Relaxed structures from a DFT study of an adlayer of CO on Si-terminated ZrSi2(021) (axes c < a < b)

They can include metastable forms and reference structures, such as a clean host or a free molecule. Learned potentials proposed many of the starting structures, and made any amorphous part.

A slab (COSi36Zr18), relaxed in rev-vdW-DF2 with the first 30 atoms held:
56
Lattice="9.9472 0 0 -3.7619 9.2084 0 0 0 25" pbc="T T F"
Si 2.498 0.55 6
Si 4.559 3.619 6
Si 6.621 6.689 6
Si 7.399 1.712 6.352
Si -0.487 4.781 6.352
Si 1.575 7.851 6.352
Zr 9.669 0.187 7.045
Zr 1.783 3.256 7.045
Zr 3.845 6.326 7.045
Zr 4.782 1.242 7.301
Zr 6.844 4.311 7.301
Zr -1.041 7.381 7.301
Si -0.833 2.787 7.994
Si 1.229 5.856 7.994
Si 3.291 8.926 7.994
Si 2.007 0.879 8.345
Si 4.068 3.949 8.345
Si 6.13 7.018 8.345
Si 5.917 2.707 9.291
Si -1.969 5.777 9.291
Si 0.093 8.846 9.291
Si 8.756 0.8 9.642
Si 0.871 3.869 9.642
Si 2.932 6.939 9.642
Zr 3.141 2.345 10.335
Zr 5.202 5.414 10.335
Zr -2.683 8.484 10.335
Zr 6.14 0.33 10.591
Zr 8.202 3.4 10.591
Zr 0.316 6.469 10.591
Si 0.521 1.885 11.282
Si 2.576 4.944 11.282
Si 4.64 8.019 11.277
Si 5.385 3.055 11.676
Si -2.489 6.126 11.664
Si -0.43 9.207 11.676
Si 7.208 1.831 12.606
Si -0.657 4.895 12.587
Si 1.392 7.982 12.606
Si 2.262 2.935 13.032
Si 4.317 6.019 12.969
Si -3.577 9.074 12.969
Zr 6.62 4.468 13.641
Zr -1.27 7.53 13.641
Zr 4.561 1.391 13.763
Zr -0.393 2.493 13.872
Zr 1.668 5.56 13.872
Zr 3.733 8.629 13.856
Si 1.759 0.961 14.54
Si 3.899 4.147 14.54
Si 5.945 7.142 14.504
Si 7.048 1.965 14.948
Si -0.857 5.03 14.922
Si 1.208 8.079 14.948
C 4.352 1.531 16.004
O 4.246 1.602 17.151

A slab (COSi36Zr18), relaxed in rev-vdW-DF2 with the first 30 atoms held:
56
Lattice="9.9472 0 0 -3.7619 9.2084 0 0 0 25" pbc="T T F"
Si 2.498 0.55 6
Si 4.559 3.619 6
Si 6.621 6.689 6
Si 7.399 1.712 6.352
Si -0.487 4.781 6.352
Si 1.575 7.851 6.352
Zr 9.669 0.187 7.045
Zr 1.783 3.256 7.045
Zr 3.845 6.326 7.045
Zr 4.782 1.242 7.301
Zr 6.844 4.311 7.301
Zr -1.041 7.381 7.301
Si -0.833 2.787 7.994
Si 1.229 5.856 7.994
Si 3.291 8.926 7.994
Si 2.007 0.879 8.345
Si 4.068 3.949 8.345
Si 6.13 7.018 8.345
Si 5.917 2.707 9.291
Si -1.969 5.777 9.291
Si 0.093 8.846 9.291
Si 8.756 0.8 9.642
Si 0.871 3.869 9.642
Si 2.932 6.939 9.642
Zr 3.141 2.345 10.335
Zr 5.202 5.414 10.335
Zr -2.683 8.484 10.335
Zr 6.14 0.33 10.591
Zr 8.202 3.4 10.591
Zr 0.316 6.469 10.591
Si 0.512 1.883 11.266
Si 2.579 4.956 11.277
Si 4.635 8.016 11.277
Si 5.401 3.061 11.665
Si -2.491 6.121 11.666
Si -0.432 9.199 11.665
Si 7.23 1.828 12.601
Si -0.658 4.894 12.601
Si 1.398 7.97 12.585
Si 2.256 2.956 12.991
Si 4.326 6.003 13.021
Si -3.582 9.072 12.992
Zr 4.553 1.395 13.645
Zr -1.27 7.535 13.645
Zr 6.63 4.456 13.657
Zr -0.398 2.495 13.92
Zr 1.667 5.57 13.861
Zr 3.721 8.628 13.86
Si 1.856 0.981 14.442
Si 3.861 4.072 14.538
Si 5.938 7.164 14.538
Si 6.992 1.956 14.94
Si -0.866 5.066 14.94
Si 1.202 8.101 14.922
C -0.209 2.368 16.174
O -0.115 2.304 17.319

A slab (COSi36Zr18), relaxed in rev-vdW-DF2 with the first 30 atoms held:
56
Lattice="9.9472 0 0 -3.7619 9.2084 0 0 0 25" pbc="T T F"
Si 2.498 0.55 6
Si 4.559 3.619 6
Si 6.621 6.689 6
Si 7.399 1.712 6.352
Si -0.487 4.781 6.352
Si 1.575 7.851 6.352
Zr 9.669 0.187 7.045
Zr 1.783 3.256 7.045
Zr 3.845 6.326 7.045
Zr 4.782 1.242 7.301
Zr 6.844 4.311 7.301
Zr -1.041 7.381 7.301
Si -0.833 2.787 7.994
Si 1.229 5.856 7.994
Si 3.291 8.926 7.994
Si 2.007 0.879 8.345
Si 4.068 3.949 8.345
Si 6.13 7.018 8.345
Si 5.917 2.707 9.291
Si -1.969 5.777 9.291
Si 0.093 8.846 9.291
Si 8.756 0.8 9.642
Si 0.871 3.869 9.642
Si 2.932 6.939 9.642
Zr 3.141 2.345 10.335
Zr 5.202 5.414 10.335
Zr -2.683 8.484 10.335
Zr 6.14 0.33 10.591
Zr 8.202 3.4 10.591
Zr 0.316 6.469 10.591
Si 0.527 1.882 11.298
Si 2.579 4.96 11.263
Si 4.632 8.026 11.284
Si -0.399 9.176 11.632
Si 5.397 3.07 11.652
Si -2.5 6.131 11.658
Si 7.205 1.831 12.593
Si -0.672 4.899 12.571
Si 1.391 7.944 12.625
Si 2.271 2.928 13.011
Si 4.311 6.015 12.982
Si -3.626 9.058 12.982
Zr 4.552 1.37 13.658
Zr 6.608 4.481 13.654
Zr -1.278 7.558 13.666
Zr 1.666 5.527 13.84
Zr -0.447 2.506 13.856
Zr 3.717 8.64 13.887
Si 3.903 4.122 14.516
Si 5.908 7.131 14.536
Si 1.685 1.09 14.629
Si 7.011 1.986 14.936
Si -0.852 5.043 14.907
Si 1.262 8.008 15.039
C 3.234 0.241 15.069
O -0.372 8.245 15.771

A slab (COSi36Zr18), relaxed in rev-vdW-DF2 with the first 30 atoms held:
56
Lattice="9.9472 0 0 -3.7619 9.2084 0 0 0 25" pbc="T T F"
Si 2.498 0.55 6
Si 4.559 3.619 6
Si 6.621 6.689 6
Si 7.399 1.712 6.352
Si -0.487 4.781 6.352
Si 1.575 7.851 6.352
Zr 9.669 0.187 7.045
Zr 1.783 3.256 7.045
Zr 3.845 6.326 7.045
Zr 4.782 1.242 7.301
Zr 6.844 4.311 7.301
Zr -1.041 7.381 7.301
Si -0.833 2.787 7.994
Si 1.229 5.856 7.994
Si 3.291 8.926 7.994
Si 2.007 0.879 8.345
Si 4.068 3.949 8.345
Si 6.13 7.018 8.345
Si 5.917 2.707 9.291
Si -1.969 5.777 9.291
Si 0.093 8.846 9.291
Si 8.756 0.8 9.642
Si 0.871 3.869 9.642
Si 2.932 6.939 9.642
Zr 3.141 2.345 10.335
Zr 5.202 5.414 10.335
Zr -2.683 8.484 10.335
Zr 6.14 0.33 10.591
Zr 8.202 3.4 10.591
Zr 0.316 6.469 10.591
Si 0.514 1.883 11.293
Si 2.576 4.948 11.279
Si 4.636 8.024 11.27
Si 5.411 3.051 11.658
Si -2.491 6.123 11.658
Si -0.412 9.2 11.65
Si 7.247 1.824 12.599
Si -0.669 4.902 12.621
Si 1.4 7.974 12.609
Si 2.27 2.941 12.97
Si 4.333 6.013 13.017
Si -3.593 9.064 12.985
Zr 4.575 1.399 13.639
Zr 6.613 4.45 13.639
Zr -1.259 7.553 13.608
Zr -0.346 2.514 13.933
Zr 1.665 5.518 13.916
Zr 3.731 8.622 13.865
Si 1.868 0.93 14.395
Si 3.941 4.058 14.481
Si 5.944 7.154 14.538
Si 7.046 1.945 14.938
Si -1.004 5.172 14.974
Si 1.213 8.106 14.952
C 1.02 4.069 15.452
O 0.836 3.078 16.118

A slab (C4O4Si36Zr18), relaxed in rev-vdW-DF2 with the first 30 atoms held:
62
Lattice="9.9472 0 0 -3.7619 9.2084 0 0 0 25" pbc="T T F"
Si 2.498 0.55 6
Si 4.559 3.619 6
Si 6.621 6.689 6
Si 7.399 1.712 6.352
Si -0.487 4.781 6.352
Si 1.575 7.851 6.352
Zr 9.669 0.187 7.045
Zr 1.783 3.256 7.045
Zr 3.845 6.326 7.045
Zr 4.782 1.242 7.301
Zr 6.844 4.311 7.301
Zr -1.041 7.381 7.301
Si -0.833 2.787 7.994
Si 1.229 5.856 7.994
Si 3.291 8.926 7.994
Si 2.007 0.879 8.345
Si 4.068 3.949 8.345
Si 6.13 7.018 8.345
Si 5.917 2.707 9.291
Si -1.969 5.777 9.291
Si 0.093 8.846 9.291
Si 8.756 0.8 9.642
Si 0.871 3.869 9.642
Si 2.932 6.939 9.642
Zr 3.141 2.345 10.335
Zr 5.202 5.414 10.335
Zr -2.683 8.484 10.335
Zr 6.14 0.33 10.591
Zr 8.202 3.4 10.591
Zr 0.316 6.469 10.591
Si 0.519 1.886 11.267
Si 2.574 4.945 11.267
Si 4.64 8.019 11.26
Si 5.39 3.056 11.688
Si -2.496 6.131 11.683
Si -0.429 9.202 11.688
Si 7.216 1.826 12.613
Si -0.673 4.906 12.602
Si 1.401 7.977 12.613
Si 2.257 2.939 12.978
Si 4.288 5.999 12.956
Si -3.57 9.109 12.956
Zr 4.567 1.386 13.773
Zr 6.616 4.471 13.752
Zr -1.275 7.532 13.752
Zr -0.385 2.496 13.858
Zr 1.668 5.551 13.858
Zr 3.744 8.621 13.915
Si 5.954 7.136 14.411
Si 1.782 1.027 14.527
Si 3.847 4.101 14.528
Si -0.826 5.009 14.95
Si 7.077 1.97 14.962
Si 1.214 8.051 14.962
C 4.38 1.511 16.014
C 6.424 4.651 15.991
C -1.522 7.649 15.99
C 3.926 8.495 16.172
O 6.313 4.75 17.135
O -1.659 7.717 17.133
O 4.277 1.58 17.162
O 4.023 8.429 17.317

A slab (C4O4Si36Zr18), relaxed in rev-vdW-DF2 with the first 30 atoms held:
62
Lattice="9.9472 0 0 -3.7619 9.2084 0 0 0 25" pbc="T T F"
Si 2.498 0.55 6
Si 4.559 3.619 6
Si 6.621 6.689 6
Si 7.399 1.712 6.352
Si -0.487 4.781 6.352
Si 1.575 7.851 6.352
Zr 9.669 0.187 7.045
Zr 1.783 3.256 7.045
Zr 3.845 6.326 7.045
Zr 4.782 1.242 7.301
Zr 6.844 4.311 7.301
Zr -1.041 7.381 7.301
Si -0.833 2.787 7.994
Si 1.229 5.856 7.994
Si 3.291 8.926 7.994
Si 2.007 0.879 8.345
Si 4.068 3.949 8.345
Si 6.13 7.018 8.345
Si 5.917 2.707 9.291
Si -1.969 5.777 9.291
Si 0.093 8.846 9.291
Si 8.756 0.8 9.642
Si 0.871 3.869 9.642
Si 2.932 6.939 9.642
Zr 3.141 2.345 10.335
Zr 5.202 5.414 10.335
Zr -2.683 8.484 10.335
Zr 6.14 0.33 10.591
Zr 8.202 3.4 10.591
Zr 0.316 6.469 10.591
Si 0.512 1.883 11.248
Si 2.579 4.956 11.259
Si 4.635 8.017 11.259
Si 5.404 3.061 11.677
Si -2.49 6.117 11.677
Si -0.415 9.187 11.662
Si 7.227 1.832 12.612
Si -0.663 4.895 12.612
Si 1.418 7.956 12.6
Si 2.224 2.948 12.962
Si 4.306 6.017 13.021
Si -3.588 9.104 12.962
Zr 4.542 1.394 13.663
Zr -1.273 7.546 13.663
Zr 6.609 4.47 13.774
Zr -0.412 2.504 13.896
Zr 1.654 5.57 13.916
Zr 3.717 8.64 13.916
Si 1.836 0.994 14.45
Si 3.856 4.011 14.464
Si 5.993 7.191 14.464
Si 1.161 8.129 14.94
Si 6.988 1.964 14.96
Si -0.875 5.066 14.961
C 6.363 4.635 16.017
C -0.321 2.441 16.151
C 1.812 5.505 16.17
C 3.838 8.523 16.17
O 6.23 4.725 17.158
O -0.268 2.405 17.302
O 1.9 5.468 17.318
O 3.907 8.458 17.318

A slab (C4O4Si36Zr18), relaxed in rev-vdW-DF2 with the first 30 atoms held:
62
Lattice="9.9472 0 0 -3.7619 9.2084 0 0 0 25" pbc="T T F"
Si 2.498 0.55 6
Si 4.559 3.619 6
Si 6.621 6.689 6
Si 7.399 1.712 6.352
Si -0.487 4.781 6.352
Si 1.575 7.851 6.352
Zr 9.669 0.187 7.045
Zr 1.783 3.256 7.045
Zr 3.845 6.326 7.045
Zr 4.782 1.242 7.301
Zr 6.844 4.311 7.301
Zr -1.041 7.381 7.301
Si -0.833 2.787 7.994
Si 1.229 5.856 7.994
Si 3.291 8.926 7.994
Si 2.007 0.879 8.345
Si 4.068 3.949 8.345
Si 6.13 7.018 8.345
Si 5.917 2.707 9.291
Si -1.969 5.777 9.291
Si 0.093 8.846 9.291
Si 8.756 0.8 9.642
Si 0.871 3.869 9.642
Si 2.932 6.939 9.642
Zr 3.141 2.345 10.335
Zr 5.202 5.414 10.335
Zr -2.683 8.484 10.335
Zr 6.14 0.33 10.591
Zr 8.202 3.4 10.591
Zr 0.316 6.469 10.591
Si 0.52 1.889 11.255
Si 2.579 4.949 11.277
Si 4.633 8.012 11.255
Si 5.401 3.054 11.685
Si -2.493 6.115 11.674
Si -0.418 9.203 11.674
Si 7.223 1.83 12.62
Si -0.667 4.885 12.604
Si 1.41 7.979 12.604
Si -3.598 9.098 12.921
Si 2.247 2.943 12.999
Si 4.311 6.015 12.999
Zr -1.275 7.538 13.647
Zr 4.554 1.392 13.769
Zr 6.619 4.466 13.769
Zr -0.392 2.491 13.909
Zr 1.657 5.568 13.872
Zr 3.731 8.629 13.909
Si 1.797 0.924 14.45
Si 6.01 7.195 14.45
Si 3.831 4.108 14.544
Si -0.841 5.059 14.949
Si 1.184 8.074 14.949
Si 7.028 1.96 14.967
C 4.318 1.526 16.01
C 6.407 4.632 16.01
C -0.25 2.357 16.164
C 3.91 8.545 16.163
O 4.194 1.604 17.154
O 6.289 4.717 17.154
O -0.181 2.277 17.311
O 4.01 8.51 17.31

A slab (C6O6Si36Zr18), relaxed in rev-vdW-DF2 with the first 30 atoms held:
66
Lattice="9.9472 0 0 -3.7619 9.2084 0 0 0 25" pbc="T T F"
Si 2.498 0.55 6
Si 4.559 3.619 6
Si 6.621 6.689 6
Si 7.399 1.712 6.352
Si -0.487 4.781 6.352
Si 1.575 7.851 6.352
Zr 9.669 0.187 7.045
Zr 1.783 3.256 7.045
Zr 3.845 6.326 7.045
Zr 4.782 1.242 7.301
Zr 6.844 4.311 7.301
Zr -1.041 7.381 7.301
Si -0.833 2.787 7.994
Si 1.229 5.856 7.994
Si 3.291 8.926 7.994
Si 2.007 0.879 8.345
Si 4.068 3.949 8.345
Si 6.13 7.018 8.345
Si 5.917 2.707 9.291
Si -1.969 5.777 9.291
Si 0.093 8.846 9.291
Si 8.756 0.8 9.642
Si 0.871 3.869 9.642
Si 2.932 6.939 9.642
Zr 3.141 2.345 10.335
Zr 5.202 5.414 10.335
Zr -2.683 8.484 10.335
Zr 6.14 0.33 10.591
Zr 8.202 3.4 10.591
Zr 0.316 6.469 10.591
Si 0.513 1.883 11.251
Si 2.575 4.952 11.251
Si 4.636 8.022 11.251
Si 5.398 3.056 11.69
Si -2.487 6.125 11.69
Si -0.426 9.195 11.69
Si 7.223 1.83 12.621
Si -0.662 4.899 12.621
Si 1.4 7.968 12.621
Si 2.228 2.957 12.957
Si 4.29 6.027 12.957
Si -3.595 9.096 12.957
Zr 4.546 1.401 13.769
Zr 6.608 4.471 13.769
Zr -1.278 7.54 13.77
Zr -0.399 2.495 13.919
Zr 1.663 5.564 13.919
Zr 3.725 8.634 13.92
Si 1.817 1.007 14.444
Si 3.879 4.076 14.444
Si 5.94 7.145 14.445
Si 7.028 1.96 14.975
Si -0.857 5.03 14.975
Si 1.205 8.1 14.975
C 4.299 1.566 16.006
C 6.363 4.635 16.007
C -1.522 7.703 16.008
C -0.262 2.401 16.173
C 1.801 5.472 16.173
C 3.864 8.541 16.174
O 4.162 1.658 17.148
O 6.228 4.726 17.149
O -1.658 7.793 17.15
O -0.182 2.347 17.321
O 1.881 5.419 17.321
O 3.944 8.487 17.322

A slab (C6O6Si36Zr18), relaxed in rev-vdW-DF2 with the first 30 atoms held:
66
Lattice="9.9472 0 0 -3.7619 9.2084 0 0 0 25" pbc="T T F"
Si 2.498 0.55 6
Si 4.559 3.619 6
Si 6.621 6.689 6
Si 7.399 1.712 6.352
Si -0.487 4.781 6.352
Si 1.575 7.851 6.352
Zr 9.669 0.187 7.045
Zr 1.783 3.256 7.045
Zr 3.845 6.326 7.045
Zr 4.782 1.242 7.301
Zr 6.844 4.311 7.301
Zr -1.041 7.381 7.301
Si -0.833 2.787 7.994
Si 1.229 5.856 7.994
Si 3.291 8.926 7.994
Si 2.007 0.879 8.345
Si 4.068 3.949 8.345
Si 6.13 7.018 8.345
Si 5.917 2.707 9.291
Si -1.969 5.777 9.291
Si 0.093 8.846 9.291
Si 8.756 0.8 9.642
Si 0.871 3.869 9.642
Si 2.932 6.939 9.642
Zr 3.141 2.345 10.335
Zr 5.202 5.414 10.335
Zr -2.683 8.484 10.335
Zr 6.14 0.33 10.591
Zr 8.202 3.4 10.591
Zr 0.316 6.469 10.591
Si 0.508 1.876 11.25
Si 2.579 4.959 11.25
Si 4.637 8.021 11.265
Si 5.422 3.056 11.676
Si -2.465 6.11 11.694
Si -0.417 9.173 11.676
Si -0.604 4.861 12.541
Si 7.25 1.823 12.621
Si 1.415 7.947 12.621
Si 2.219 2.964 12.918
Si 4.293 6.01 12.988
Si -3.579 9.101 12.988
Zr 4.556 1.394 13.651
Zr 6.608 4.481 13.789
Zr -1.287 7.536 13.788
Zr -0.398 2.526 13.917
Zr 1.635 5.553 13.917
Zr 3.716 8.64 13.951
Si 1.888 1.056 14.429
Si 3.861 3.992 14.429
Si 5.927 7.155 14.467
Si 6.986 1.976 14.969
Si 1.175 8.133 14.969
Si -0.848 5.024 15.063
C 6.153 4.619 15.986
C -1.59 7.91 15.985
C -0.227 2.16 16.128
C 2.047 5.532 16.126
C 3.83 8.563 16.208
C -0.875 5.054 16.916
O 5.944 4.708 17.12
O -1.753 8.072 17.118
O -0.149 1.97 17.265
O 2.257 5.532 17.262
O 3.908 8.511 17.356
O -0.845 5.046 18.062

A slab (C8O8Si36Zr18), relaxed in rev-vdW-DF2 with the first 30 atoms held:
70
Lattice="9.9472 0 0 -3.7619 9.2084 0 0 0 25" pbc="T T F"
Si 2.498 0.55 6
Si 4.559 3.619 6
Si 6.621 6.689 6
Si 7.399 1.712 6.352
Si -0.487 4.781 6.352
Si 1.575 7.851 6.352
Zr 9.669 0.187 7.045
Zr 1.783 3.256 7.045
Zr 3.845 6.326 7.045
Zr 4.782 1.242 7.301
Zr 6.844 4.311 7.301
Zr -1.041 7.381 7.301
Si -0.833 2.787 7.994
Si 1.229 5.856 7.994
Si 3.291 8.926 7.994
Si 2.007 0.879 8.345
Si 4.068 3.949 8.345
Si 6.13 7.018 8.345
Si 5.917 2.707 9.291
Si -1.969 5.777 9.291
Si 0.093 8.846 9.291
Si 8.756 0.8 9.642
Si 0.871 3.869 9.642
Si 2.932 6.939 9.642
Zr 3.141 2.345 10.335
Zr 5.202 5.414 10.335
Zr -2.683 8.484 10.335
Zr 6.14 0.33 10.591
Zr 8.202 3.4 10.591
Zr 0.316 6.469 10.591
Si 0.509 1.885 11.251
Si 2.575 4.958 11.253
Si 4.631 8.019 11.253
Si 5.44 3.035 11.698
Si -2.452 6.094 11.698
Si -0.404 9.18 11.686
Si 7.305 1.772 12.543
Si -0.578 4.845 12.543
Si 1.42 7.955 12.642
Si 2.231 2.966 12.943
Si -3.602 9.091 12.942
Si 4.293 6.025 12.965
Zr 4.552 1.404 13.777
Zr 6.599 4.476 13.815
Zr -1.279 7.533 13.778
Zr -0.421 2.51 13.954
Zr 1.631 5.553 13.958
Zr 3.724 8.668 13.958
Si 1.831 0.997 14.377
Si 3.868 4.072 14.435
Si 5.94 7.157 14.435
Si 1.185 8.113 15
Si 7.034 1.969 15.073
Si -0.863 5.021 15.073
C 4.087 1.569 15.968
C 6.109 4.804 15.972
C -1.607 7.9 15.968
C 0.032 2.204 16.133
C 2.007 5.501 16.172
C 3.913 8.338 16.172
C 7.001 2.016 16.93
C -0.921 5.031 16.93
O 3.864 1.664 17.1
O 5.878 4.96 17.098
O -1.779 8.07 17.1
O 0.25 2.057 17.261
O 2.201 5.468 17.31
O 4.016 8.17 17.31
O 7.024 1.998 18.077
O -0.899 5.013 18.077

A slab (C8O8Si36Zr18), relaxed in rev-vdW-DF2 with the first 30 atoms held:
70
Lattice="9.9472 0 0 -3.7619 9.2084 0 0 0 25" pbc="T T F"
Si 2.498 0.55 6
Si 4.559 3.619 6
Si 6.621 6.689 6
Si 7.399 1.712 6.352
Si -0.487 4.781 6.352
Si 1.575 7.851 6.352
Zr 9.669 0.187 7.045
Zr 1.783 3.256 7.045
Zr 3.845 6.326 7.045
Zr 4.782 1.242 7.301
Zr 6.844 4.311 7.301
Zr -1.041 7.381 7.301
Si -0.833 2.787 7.994
Si 1.229 5.856 7.994
Si 3.291 8.926 7.994
Si 2.007 0.879 8.345
Si 4.068 3.949 8.345
Si 6.13 7.018 8.345
Si 5.917 2.707 9.291
Si -1.969 5.777 9.291
Si 0.093 8.846 9.291
Si 8.756 0.8 9.642
Si 0.871 3.869 9.642
Si 2.932 6.939 9.642
Zr 3.141 2.345 10.335
Zr 5.202 5.414 10.335
Zr -2.683 8.484 10.335
Zr 6.14 0.33 10.591
Zr 8.202 3.4 10.591
Zr 0.316 6.469 10.591
Si 0.509 1.886 11.251
Si 2.575 4.958 11.253
Si 4.631 8.019 11.253
Si 5.44 3.035 11.698
Si -2.452 6.095 11.698
Si -0.404 9.18 11.686
Si 7.306 1.773 12.544
Si -0.578 4.846 12.543
Si 1.42 7.955 12.642
Si 2.232 2.967 12.941
Si -3.601 9.092 12.943
Si 4.293 6.025 12.965
Zr 4.553 1.405 13.778
Zr 6.599 4.477 13.815
Zr -1.279 7.534 13.777
Zr -0.42 2.512 13.955
Zr 1.632 5.553 13.957
Zr 3.723 8.668 13.958
Si 1.833 1 14.377
Si 3.868 4.071 14.435
Si 5.939 7.158 14.435
Si 1.184 8.112 15
Si 7.035 1.968 15.073
Si -0.863 5.021 15.073
C 4.105 1.565 15.972
C 6.111 4.809 15.972
C -1.617 7.914 15.965
C 0.051 2.232 16.133
C 2.014 5.503 16.17
C 3.905 8.346 16.174
C 7.032 2.037 16.929
C -0.914 5.067 16.929
O 3.89 1.658 17.105
O 5.881 4.967 17.098
O -1.794 8.091 17.095
O 0.282 2.104 17.26
O 2.211 5.473 17.308
O 4.005 8.182 17.313
O 7.092 2.046 18.075
O -0.884 5.096 18.076

A slab (C8O8Si36Zr18), relaxed in rev-vdW-DF2 with the first 30 atoms held:
70
Lattice="9.9472 0 0 -3.7619 9.2084 0 0 0 25" pbc="T T F"
Si 2.498 0.55 6
Si 4.559 3.619 6
Si 6.621 6.689 6
Si 7.399 1.712 6.352
Si -0.487 4.781 6.352
Si 1.575 7.851 6.352
Zr 9.669 0.187 7.045
Zr 1.783 3.256 7.045
Zr 3.845 6.326 7.045
Zr 4.782 1.242 7.301
Zr 6.844 4.311 7.301
Zr -1.041 7.381 7.301
Si -0.833 2.787 7.994
Si 1.229 5.856 7.994
Si 3.291 8.926 7.994
Si 2.007 0.879 8.345
Si 4.068 3.949 8.345
Si 6.13 7.018 8.345
Si 5.917 2.707 9.291
Si -1.969 5.777 9.291
Si 0.093 8.846 9.291
Si 8.756 0.8 9.642
Si 0.871 3.869 9.642
Si 2.932 6.939 9.642
Zr 3.141 2.345 10.335
Zr 5.202 5.414 10.335
Zr -2.683 8.484 10.335
Zr 6.14 0.33 10.591
Zr 8.202 3.4 10.591
Zr 0.316 6.469 10.591
Si 0.508 1.887 11.245
Si 2.569 4.955 11.245
Si 4.641 8.018 11.278
Si 5.409 3.047 11.67
Si -2.431 6.087 11.671
Si -0.413 9.187 11.669
Si -0.579 4.844 12.524
Si 7.244 1.819 12.599
Si 1.417 7.953 12.6
Si 2.231 2.956 12.948
Si 4.237 5.981 12.956
Si -3.573 9.164 12.956
Zr 4.541 1.404 13.723
Zr 6.592 4.436 13.756
Zr -1.253 7.567 13.756
Zr -0.404 2.53 13.93
Zr 1.629 5.556 13.93
Zr 3.702 8.649 13.898
Si 6.005 7.101 14.341
Si 1.839 1.03 14.458
Si 3.866 4.048 14.459
Si 7.012 1.962 14.939
Si 1.195 8.114 14.94
Si -0.869 5.038 15.048
C 4.36 1.524 15.965
C 6.207 4.293 15.963
C -1.28 7.98 15.962
C -0.267 2.139 16.14
C 2.042 5.58 16.141
C 5.818 7.212 16.149
C 3.491 8.792 16.14
C -0.878 5.044 16.906
O 4.255 1.595 17.113
O 6.042 4.264 17.111
O -1.322 8.143 17.11
O -0.209 1.926 17.274
O 2.261 5.608 17.274
O 5.772 7.234 17.303
O 3.402 8.853 17.294
O -0.791 4.987 18.049

A slab (C8O8Si36Zr18), relaxed in rev-vdW-DF2 with the first 30 atoms held:
70
Lattice="9.9472 0 0 -3.7619 9.2084 0 0 0 25" pbc="T T F"
Si 2.498 0.55 6
Si 4.559 3.619 6
Si 6.621 6.689 6
Si 7.399 1.712 6.352
Si -0.487 4.781 6.352
Si 1.575 7.851 6.352
Zr 9.669 0.187 7.045
Zr 1.783 3.256 7.045
Zr 3.845 6.326 7.045
Zr 4.782 1.242 7.301
Zr 6.844 4.311 7.301
Zr -1.041 7.381 7.301
Si -0.833 2.787 7.994
Si 1.229 5.856 7.994
Si 3.291 8.926 7.994
Si 2.007 0.879 8.345
Si 4.068 3.949 8.345
Si 6.13 7.018 8.345
Si 5.917 2.707 9.291
Si -1.969 5.777 9.291
Si 0.093 8.846 9.291
Si 8.756 0.8 9.642
Si 0.871 3.869 9.642
Si 2.932 6.939 9.642
Zr 3.141 2.345 10.335
Zr 5.202 5.414 10.335
Zr -2.683 8.484 10.335
Zr 6.14 0.33 10.591
Zr 8.202 3.4 10.591
Zr 0.316 6.469 10.591
Si 0.508 1.887 11.245
Si 2.569 4.956 11.245
Si 4.641 8.019 11.278
Si 5.41 3.047 11.67
Si -2.43 6.088 11.671
Si -0.413 9.188 11.669
Si -0.579 4.844 12.524
Si 7.245 1.82 12.6
Si 1.418 7.954 12.598
Si 2.231 2.956 12.948
Si 4.235 5.982 12.955
Si -3.572 9.164 12.957
Zr 4.541 1.406 13.723
Zr 6.592 4.439 13.756
Zr -1.25 7.569 13.755
Zr -0.403 2.532 13.93
Zr 1.629 5.557 13.929
Zr 3.703 8.65 13.898
Si 6.007 7.104 14.34
Si 1.839 1.031 14.46
Si 3.866 4.049 14.458
Si 7.012 1.965 14.941
Si 1.198 8.116 14.939
Si -0.87 5.04 15.047
C 4.365 1.533 15.965
C 6.199 4.315 15.962
C -1.256 7.988 15.961
C -0.266 2.156 16.144
C 2.046 5.579 16.14
C 5.842 7.246 16.148
C 3.493 8.792 16.14
C -0.879 5.063 16.906
O 4.261 1.606 17.113
O 6.032 4.294 17.11
O -1.29 8.156 17.109
O -0.207 1.952 17.279
O 2.268 5.607 17.273
O 5.808 7.284 17.303
O 3.404 8.851 17.294
O -0.793 5.02 18.049

A slab (C10O10Si36Zr18), relaxed in rev-vdW-DF2 with the first 30 atoms held:
74
Lattice="9.9472 0 0 -3.7619 9.2084 0 0 0 25" pbc="T T F"
Si 2.498 0.55 6
Si 4.559 3.619 6
Si 6.621 6.689 6
Si 7.399 1.712 6.352
Si -0.487 4.781 6.352
Si 1.575 7.851 6.352
Zr 9.669 0.187 7.045
Zr 1.783 3.256 7.045
Zr 3.845 6.326 7.045
Zr 4.782 1.242 7.301
Zr 6.844 4.311 7.301
Zr -1.041 7.381 7.301
Si -0.833 2.787 7.994
Si 1.229 5.856 7.994
Si 3.291 8.926 7.994
Si 2.007 0.879 8.345
Si 4.068 3.949 8.345
Si 6.13 7.018 8.345
Si 5.917 2.707 9.291
Si -1.969 5.777 9.291
Si 0.093 8.846 9.291
Si 8.756 0.8 9.642
Si 0.871 3.869 9.642
Si 2.932 6.939 9.642
Zr 3.141 2.345 10.335
Zr 5.202 5.414 10.335
Zr -2.683 8.484 10.335
Zr 6.14 0.33 10.591
Zr 8.202 3.4 10.591
Zr 0.316 6.469 10.591
Si 4.628 8.027 11.236
Si 0.507 1.871 11.256
Si 2.583 4.962 11.256
Si 5.472 3.009 11.656
Si -2.464 6.109 11.654
Si -0.355 9.143 11.656
Si 7.325 1.759 12.517
Si 1.503 7.902 12.519
Si -0.62 4.871 12.582
Si 2.145 3.014 12.925
Si 4.321 6.083 12.949
Si -3.634 9.047 12.947
Zr 6.629 4.491 13.715
Zr -1.287 7.51 13.715
Zr 4.549 1.395 13.772
Zr -0.453 2.506 13.889
Zr 1.633 5.609 13.888
Zr 3.705 8.649 13.936
Si 1.874 0.935 14.308
Si 3.966 4.048 14.307
Si 5.977 7.122 14.45
Si -0.892 5.052 14.903
Si 7.007 1.96 15.026
Si 1.202 8.118 15.027
C 4.187 1.62 15.932
C 6.735 4.748 15.94
C -1.461 7.312 15.942
C 1.393 0.831 16.064
C -0.413 2.879 16.092
C 3.867 4.5 16.071
C 1.297 5.429 16.091
C 4.212 8.323 16.104
C 6.948 1.836 16.886
C 1.319 8.212 16.887
O 4.015 1.726 17.079
O 6.736 4.854 17.097
O -1.548 7.27 17.1
O 1.175 0.703 17.192
O -0.388 3.009 17.248
O 3.897 4.731 17.203
O 1.183 5.354 17.247
O 4.44 8.179 17.232
O 7.009 1.705 18.022
O 1.486 8.193 18.02
